Relaxed structures: LaAt3

In a sheet of LaAt3, one At atom in 24 (2-fold site) was replaced by Se, Br or I. All runs used one cell of 32 atoms, in which the atoms and the in-plane lattice relaxed.

A sheet of LaAt3, relaxed in r2SCAN:
32
Lattice="10.4879 9.0237 0 -10.4879 9.0237 0 0 0 18.0584" pbc="T T F"
At -2.622 2.256 6.5
At -2.622 6.768 6.5
At 7.866 6.768 6.5
At -2.622 11.28 6.5
At 0.697 4.512 7.476
At 4.547 4.512 7.476
At -9.791 9.024 7.476
At -5.94 9.024 7.476
At 0.697 9.024 7.476
At 4.547 9.024 7.476
At 0.697 13.536 7.476
At 4.547 13.536 7.476
La -2.622 4.512 8.896
La -2.622 9.024 8.896
La 7.866 9.024 8.896
La -2.622 13.536 8.896
La 2.622 2.256 9.163
La -7.866 6.768 9.163
La 2.622 6.768 9.163
La 2.622 11.28 9.163
At -0.697 2.256 10.583
At -4.547 6.768 10.583
At -0.697 6.768 10.583
At 5.94 6.768 10.583
At -4.547 11.28 10.583
At -0.697 11.28 10.583
At 5.94 11.28 10.583
At -0.697 15.792 10.583
At 2.622 4.512 11.558
At -7.866 9.024 11.558
At 2.622 9.024 11.558
At 2.622 13.536 11.558

A sheet of LaAt3, relaxed in PBEsol:
32
Lattice="10.1988 8.8598 0 -10.1988 8.8598 0 0 0 18.0584" pbc="T T F"
At -2.55 2.215 6.509
At -2.55 6.645 6.509
At 7.649 6.645 6.509
At -2.55 11.075 6.509
At 0.659 4.43 7.5
At 4.441 4.43 7.5
At -9.54 8.86 7.5
At -5.758 8.86 7.5
At 0.659 8.86 7.5
At 4.441 8.86 7.5
At 0.659 13.29 7.5
At 4.441 13.29 7.5
La -2.55 4.43 8.892
La -2.55 8.86 8.892
La 7.649 8.86 8.892
La -2.55 13.29 8.892
La 2.55 2.215 9.167
La -7.649 6.645 9.167
La 2.55 6.645 9.167
La 2.55 11.075 9.167
At -0.659 2.215 10.559
At -4.441 6.645 10.559
At -0.659 6.645 10.559
At 5.758 6.645 10.559
At -4.441 11.075 10.559
At -0.659 11.075 10.559
At 5.758 11.075 10.559
At -0.659 15.505 10.559
At 2.55 4.43 11.55
At -7.649 8.86 11.55
At 2.55 8.86 11.55
At 2.55 13.29 11.55

Se substituting for At (2-fold site) in a sheet of LaAt3, 1 in 24, relaxed in r2SCAN:
32
Lattice="10.3988 9.0104 0 -10.3988 9.0104 0 0 0 18.0584" pbc="T T F"
At -2.6 2.253 6.483
At -2.6 6.77 6.488
At -2.6 15.757 6.488
Se -2.6 11.263 7.03
At 4.534 4.442 7.432
At 0.719 4.504 7.421
At -9.679 9.012 7.421
At 4.48 9.012 7.421
At -5.865 9.074 7.432
At 0.665 9.074 7.432
At 0.665 13.453 7.432
At 4.48 13.515 7.421
La -2.6 4.533 8.865
La 7.799 8.983 8.865
La -2.6 9.11 8.878
La -2.6 13.417 8.878
La -7.799 6.758 9.137
La 2.6 6.758 9.137
La -7.775 11.263 9.157
La 2.576 11.263 9.157
At -0.684 2.253 10.549
At 5.883 11.263 10.549
At -4.53 6.743 10.565
At -0.67 6.743 10.565
At 5.869 6.772 10.565
At -0.67 15.783 10.565
At -4.529 11.263 10.719
At -0.671 11.263 10.719
At 2.595 4.511 11.542
At -7.803 9.004 11.542
At 2.604 9.004 11.542
At 2.604 13.522 11.542

Se substituting for At (2-fold site) in a sheet of LaAt3, 1 in 24, relaxed in PBEsol:
32
Lattice="10.1173 8.8389 0 -10.1173 8.8389 0 0 0 18.0584" pbc="T T F"
At -2.529 2.21 6.5
At -2.529 6.643 6.504
At -2.529 15.454 6.504
Se -2.529 11.049 7.029
At 0.674 4.413 7.441
At -9.443 8.845 7.441
At 4.385 8.845 7.441
At 4.385 13.252 7.441
At 4.427 4.358 7.452
At -5.69 8.901 7.452
At 0.631 8.901 7.452
At 0.631 13.197 7.452
La -2.529 4.446 8.863
La 7.588 8.812 8.863
La -2.529 8.932 8.879
La -2.529 13.165 8.879
La -7.588 6.629 9.132
La 2.529 6.629 9.132
La -7.568 11.049 9.161
La 2.51 11.049 9.161
At -0.654 2.21 10.535
At -4.422 6.621 10.548
At -0.636 6.621 10.548
At 5.695 6.637 10.548
At 5.712 11.049 10.535
At -0.636 15.476 10.548
At -4.423 11.049 10.693
At -0.636 11.049 10.693
At 2.525 4.427 11.526
At -7.592 8.831 11.526
At 2.533 8.831 11.526
At 2.533 13.266 11.526

Br substituting for At (2-fold site) in a sheet of LaAt3, 1 in 24, relaxed in r2SCAN:
32
Lattice="10.4676 8.9978 0 -10.4676 8.9978 0 0 0 18.0584" pbc="T T F"
At -2.617 2.249 6.47
At -2.617 6.785 6.487
At -2.617 15.709 6.487
Br -2.617 11.247 6.932
At 0.701 4.502 7.446
At -9.766 8.994 7.446
At 4.532 8.994 7.446
At 4.532 13.5 7.446
At 4.56 4.47 7.457
At -5.908 9.027 7.457
At 0.674 9.027 7.457
At 0.674 13.467 7.457
La -2.617 4.509 8.865
La -2.617 9.033 8.903
La 7.851 8.988 8.865
La -2.617 13.462 8.903
La -7.851 6.748 9.137
La 2.617 6.748 9.137
La -7.846 11.247 9.156
La 2.613 11.247 9.156
At -0.695 2.249 10.555
At -4.541 6.749 10.565
At -0.693 6.749 10.565
At 5.927 6.748 10.565
At -4.548 11.247 10.638
At -0.686 11.247 10.638
At 5.929 11.247 10.555
At -0.693 15.746 10.565
At 2.605 4.509 11.545
At -7.862 8.987 11.545
At 2.628 8.987 11.545
At 2.628 13.507 11.545

Br substituting for At (2-fold site) in a sheet of LaAt3, 1 in 24, relaxed in PBEsol:
32
Lattice="10.1884 8.8349 0 -10.1884 8.8349 0 0 0 18.0584" pbc="T T F"
At -2.547 2.209 6.488
At -2.547 6.652 6.497
At -2.547 15.435 6.497
Br -2.547 11.044 6.922
At 0.662 4.418 7.474
At 4.448 4.396 7.476
At -9.527 8.834 7.474
At 4.432 8.834 7.474
At -5.74 8.856 7.476
At 0.646 8.856 7.476
At 0.646 13.231 7.476
At 4.432 13.253 7.474
La -2.547 4.426 8.867
La 7.641 8.827 8.867
La -2.547 8.87 8.887
La -2.547 13.217 8.887
La -7.641 6.626 9.144
La 2.547 6.626 9.144
La -7.638 11.044 9.164
La 2.544 11.044 9.164
At -0.659 2.209 10.541
At -4.437 6.632 10.543
At -0.657 6.632 10.543
At 5.751 6.62 10.543
At 5.753 11.044 10.541
At -0.657 15.455 10.543
At -4.447 11.044 10.608
At -0.648 11.044 10.608
At 2.538 4.428 11.534
At -7.65 8.824 11.534
At 2.556 8.824 11.534
At 2.556 13.263 11.534

I substituting for At (2-fold site) in a sheet of LaAt3, 1 in 24, relaxed in r2SCAN:
32
Lattice="10.484 9.019 0 -10.484 9.019 0 0 0 18.0584" pbc="T T F"
At -2.621 2.255 6.492
At -2.621 6.773 6.496
At -2.621 15.774 6.496
I -2.621 11.274 6.62
At 0.698 4.511 7.469
At 4.55 4.504 7.472
At -9.786 9.018 7.469
At -5.934 9.025 7.472
At 0.692 9.025 7.472
At 4.544 9.018 7.469
At 0.692 13.523 7.472
At 4.544 13.53 7.469
La -2.621 4.512 8.887
La -2.621 9.025 8.898
La 7.863 9.017 8.887
La -2.621 13.523 8.898
La 2.622 2.255 9.16
La -7.863 6.764 9.156
La 2.621 6.764 9.156
La 2.62 11.274 9.16
At -0.696 2.255 10.574
At -4.547 6.763 10.578
At -0.695 6.763 10.578
At 5.937 6.765 10.578
At -4.549 11.274 10.595
At -0.693 11.274 10.595
At 5.938 11.274 10.574
At -0.695 15.784 10.578
At 2.619 4.512 11.554
At -7.865 9.017 11.554
At 2.623 9.017 11.554
At 2.623 13.531 11.554

I substituting for At (2-fold site) in a sheet of LaAt3, 1 in 24, relaxed in PBEsol:
32
Lattice="10.1953 8.8489 0 -10.1953 8.8489 0 0 0 18.0584" pbc="T T F"
At -2.549 2.212 6.502
At -2.549 6.643 6.504
At -2.549 15.479 6.504
I -2.549 11.061 6.632
At 0.659 4.425 7.493
At 4.442 4.421 7.493
At -9.537 8.849 7.493
At 4.439 8.849 7.493
At -5.753 8.853 7.493
At 0.655 8.853 7.493
At 0.655 13.269 7.493
At 4.439 13.273 7.493
La -2.549 4.426 8.886
La 7.647 8.847 8.886
La -2.549 8.855 8.89
La -2.549 13.267 8.89
La 2.55 2.212 9.164
La -7.647 6.637 9.16
La 2.549 6.637 9.16
La 2.548 11.061 9.164
At -0.658 2.212 10.554
At -4.441 6.638 10.556
At -0.657 6.638 10.556
At 5.755 6.636 10.556
At -4.442 11.061 10.569
At -0.656 11.061 10.569
At 5.755 11.061 10.554
At -0.657 15.485 10.556
At 2.548 4.427 11.545
At -7.648 8.847 11.545
At 2.55 8.847 11.545
At 2.55 13.276 11.545
